Relaxed structures: P-3m1 MgI2(0001) on P63/mmc MoS2(0001)

4 cells of MgI2(0001) on 7 of MoS2(0001), with [1-210] along [5-4-10]; the film is strained by +1.1% and +1.1% in the plane and −0.4% along its normal. The learned potential PET-MAD placed the film on the substrate, for up to three pairs of terminations. DFT then relaxed up to 6 Å on each side of the interface, with the rest of the substrate held and the rest of the film rigid, and the same atoms of each slab alone.

The strained slab of P-3m1 MgI2(0001) alone (24 I and 12 Mg atoms), relaxed in r2SCAN+rVV10:
36
Lattice="-1.5874 8.2483 0 -6.3495 -5.4989 0 0 0 30.24" pbc="T T F"
I -3.799 -3.233 6.667
I -0.624 -0.484 6.668
I -4.596 0.89 6.671
I -1.421 3.641 6.665
Mg -6.181 -3.688 8.31
Mg -3.004 -0.94 8.31
Mg -6.976 0.433 8.312
Mg -3.799 3.183 8.31
I -5.384 -1.399 9.959
I -2.212 1.35 9.957
I -6.18 2.726 9.958
I -3.005 5.473 9.956
I -3.798 -3.232 13.468
I -0.623 -0.483 13.468
I -4.591 0.892 13.468
I -1.417 3.642 13.468
Mg -6.179 -3.69 15.121
Mg -3.005 -0.941 15.121
Mg -6.973 0.434 15.121
Mg -3.798 3.184 15.121
I -5.386 -1.4 16.772
I -2.211 1.35 16.772
I -6.179 2.724 16.772
I -3.005 5.474 16.772
I -3.796 -3.239 20.29
I -0.621 -0.49 20.29
I -4.59 0.885 20.29
I -1.415 3.635 20.29
Mg -6.177 -3.698 21.937
Mg -3.002 -0.949 21.937
Mg -6.97 0.426 21.937
Mg -3.796 3.175 21.937
I -5.383 -1.405 23.575
I -2.209 1.344 23.575
I -6.177 2.719 23.575
I -3.002 5.468 23.575
